Tetragonal VW4C3 from first principles

VW4C3 was built from VW4Si3 (I4/mcm; itself a constructed crystal) by replacing Si by C.

The geometry is from r2SCAN (VASP, 520 eV cutoff) under symmetry constraints. Values from PBEsol (VASP) and the machine-learned potential PET-OMAD-S follow a separate relaxation.

Computing times, on virtual CPUs of a shared Intel Xeon server
Method | k-points | One run
r2SCAN (VASP) | 7×7×7 | not given
r2SCAN (GPAW) | 7×7×7 | 7.8 min on 8 CPUs
PBEsol (VASP) | 7×7×7 | not given
PET-OMAD-S | n/a | under 1 s on 1 CPU
One run is the wall time to compute the 16-atom cell from scratch, at fixed geometry with those k-points, plus any analysis of its bands, orbitals and charges, which differs between methods.

A machine-learned potential finds that this structure, once disturbed, distorts and gains at least 124 meV per atom. The formation energy's elemental references include diamond-cubic C. The density of states is a broadened average over interpolated bands, and can be 20% or more from the value at the Fermi level itself.

data_VW4C3
_symmetry_space_group_name_H-M 'I4/mcm'
_symmetry_Int_Tables_number 140
_cell_length_a 8.468
_cell_length_b 8.468
_cell_length_c 5.107
_cell_angle_alpha 90
_cell_angle_beta 90
_cell_angle_gamma 90
loop_
_atom_site_label
_atom_site_fract_x
_atom_site_fract_y
_atom_site_fract_z
C1 0 0 0.25
C2 0.3331 0.1669 0
V1 0 0.5 0.25
W1 0.0652 0.2163 0

At 0 K, PET-OMAD-S finds it unstable, with imaginary vibration at the zone centre (down to 371i cm⁻¹). In r2SCAN it is unstable against its elements.

Property | r2SCAN | PBEsol | PET-OMAD-S
Formation energy (eV/atom) | 0.426 | 0.359 | 0.323
Volume per atom (Å³) | 11.44 | 11.21 | 11.16
Density of states within 0.4 eV of E_F (states/eV per atom) | 0.44 | 0.47 | n/a

It has no band gap in r2SCAN, and the states at the Fermi level are mainly W d and V d.